Relaxed surfaces of ZnGa2ZrN4 (I-42m)

Miller indices refer to the conventional cell with roughly a = 4.6 Å, c = 9.5 Å. A slab's termination, or an adsorbate's site, needn't be the most stable one. Unless it was free, the lattice is the bulk crystal's, which may come from another functional.

A (110) slab (8 Ga, 16 N, 4 Zn and 4 Zr atoms), relaxed in r2SCAN with the first 16 atoms held:
32
Lattice="5.7552 0 0 -2.1121 5.3536 0 0 0 26.3462" pbc="T T F"
Zr 0 0 10.738
N 1.966 0.637 10.738
Zn 1.822 2.677 10.738
N 3.772 3.291 10.738
N 0.774 3.39 12.343
Ga 2.878 0 12.357
N 4.708 0.713 12.371
Ga -1.056 2.677 12.357
Zn 0 0 13.976
N 1.95 0.614 13.976
Zr 1.822 2.677 13.976
N 3.788 3.314 13.976
Ga 2.878 0 15.595
N 4.708 0.713 15.581
Ga -1.056 2.677 15.595
N 0.774 3.39 15.608
Zr 1.78 2.705 7.376
N 1.894 0.758 7.598
N 3.633 3.314 7.598
Zn -1.921 5.224 7.76
N 0.765 3.396 9.049
Ga 2.884 0.02 9.094
N 4.701 0.717 9.078
Ga 4.683 2.663 9.094
N 1.95 0.67 17.213
N 3.736 3.294 17.213
Zr -2.105 5.349 17.247
Zn 1.806 2.687 17.339
Ga -0.871 2.588 18.598
Ga 0.916 5.214 18.598
N 4.658 0.747 18.813
N 0.733 3.418 18.925

A (102) slab (14 Ga, 28 N, 7 Zn and 7 Zr atoms), relaxed in r2SCAN:
56
Lattice="4.579 0 0 0 13.2069 0 0 0 25.0193" pbc="T T F"
Zr 2.096 11.647 7.455
N 3.494 6.803 7.552
N 3.249 10.092 7.611
N 3.355 0.003 7.664
N 3.232 3.341 7.653
Zn 2.522 5.171 7.753
Ga 2.551 8.345 7.836
Ga 2.496 1.676 7.911
Zr 0.051 3.461 9.115
Ga 0.02 6.776 9.125
N 1.125 8.398 9.149
Ga 4.545 0.049 9.238
N 1.074 1.639 9.174
N 1.146 5.209 9.232
Zn 4.546 10.059 9.219
N 1.149 11.711 9.264
N 3.399 0.121 10.817
Ga 2.306 5.166 10.822
N 3.448 6.764 10.803
Zn 2.299 1.861 10.876
N 3.444 3.547 10.853
Zr 2.268 8.447 10.904
Ga 2.286 11.717 10.874
N 3.447 10.148 10.952
N 1.135 5.16 12.401
Zr 0 0.253 12.51
N 1.146 1.973 12.545
Ga 4.573 3.569 12.452
Zn 4.563 6.857 12.51
N 1.146 11.74 12.475
N 1.135 8.553 12.618
Ga 4.573 10.144 12.567
Ga 2.286 1.996 14.145
N 3.447 3.565 14.067
Zr 2.268 5.267 14.116
Zn 2.299 11.853 14.144
N 3.399 0.385 14.202
N 3.448 6.949 14.216
Ga 2.306 8.547 14.197
N 3.444 10.166 14.167
Ga 4.545 0.458 15.781
N 1.149 2.002 15.755
Zn 4.546 3.654 15.8
N 1.146 8.504 15.787
N 1.074 12.074 15.845
N 1.125 5.316 15.87
Ga 0.02 6.938 15.895
Zr 0.051 10.253 15.904
Ga 2.496 12.037 17.109
Ga 2.551 5.369 17.184
Zn 2.522 8.542 17.267
N 3.355 0.503 17.355
N 3.249 3.621 17.409
N 3.232 10.372 17.366
N 3.494 6.911 17.468
Zr 2.096 2.066 17.565

A (101) slab (12 Ga, 24 N, 6 Zn and 6 Zr atoms), relaxed in r2SCAN with the first 18 atoms held:
48
Lattice="5.7552 0 0 -2.1121 8.4021 0 0 0 27.3784" pbc="T T F"
Zn 3.934 0.79 11.626
Zn 0 4.991 11.626
N 1.983 0.398 12.1
N 3.805 4.6 12.1
Ga 1.056 2.038 12.658
Ga 2.878 6.239 12.658
N 4.981 1.573 13.198
N 1.047 5.774 13.198
Zr 3.934 3.285 13.689
Zr 0 7.486 13.689
N 1.968 2.879 14.18
N 3.789 7.08 14.18
Ga 4.99 0.332 14.721
Ga 1.056 4.533 14.721
N -0.774 4.09 15.279
N 1.047 8.291 15.279
Zn 2.112 1.58 15.752
Zn 3.934 5.781 15.752
Zn 5.71 0.064 7.832
N 1.829 8.062 7.899
N 0.055 3.919 8.183
Ga 3.046 1.041 8.773
Ga -1.038 5.175 8.851
N 1.215 0.739 8.994
N 2.917 4.98 9.145
Zr 1.792 6.582 9.402
Zr 0.101 2.537 9.504
N 3.835 2.142 10.064
N -0.147 6.348 10.098
Ga 2.853 3.752 10.612
Ga -1.097 7.915 10.65
N 2.81 7.477 11.075
N 1.056 3.307 11.186
N 0.167 1.208 16.19
N 1.996 5.318 16.31
Ga 1.066 6.971 16.749
Ga 5.005 2.825 16.752
N 3.203 2.374 17.277
N -0.765 6.656 17.325
Zr 0.292 0.002 17.881
Zr 2.008 3.943 17.972
N 0.038 3.744 18.245
N 1.909 7.915 18.363
Ga -1.019 5.205 18.524
Ga 2.955 1.037 18.603
N 1.296 0.92 19.251
N 3.111 4.943 19.422
Zn 2.258 6.535 19.52

A (112) slab (8 Ga, 16 N, 4 Zn and 4 Zr atoms), relaxed in r2SCAN with the first 12 atoms held:
32
Lattice="5.7552 0 0 0 6.4756 0 0 0 25.8058" pbc="T T F"
Zn 2.112 0 12.239
Ga 4.99 1.619 12.239
Zr 2.112 3.238 12.239
Ga 4.99 4.857 12.239
N 0.162 0 12.854
N 0.146 3.238 12.877
N 3.159 1.605 12.952
N 3.159 4.871 12.952
Zr 0.29 0 14.916
Ga 3.168 1.619 14.916
Zn 0.29 3.238 14.916
Ga 3.168 4.857 14.916
N 0.386 0 8.309
Zr 4.339 0 9.327
Ga 1.143 1.406 9.526
Ga 1.143 5.07 9.526
Zn 3.98 3.238 9.885
N 2.005 3.238 9.972
N 2.319 0 10.245
N 5.057 1.653 10.33
N 5.057 4.823 10.33
N 4.052 0 15.535
N 1.353 1.614 15.615
N 4.083 3.238 15.564
N 1.353 4.861 15.615
Zn 4.495 0 17.499
Ga 1.109 1.893 17.511
Ga 1.109 4.582 17.511
Zr 4.117 3.238 17.729
N 5.203 1.603 18.177
N 2.148 3.238 18.236
N 5.203 4.872 18.177
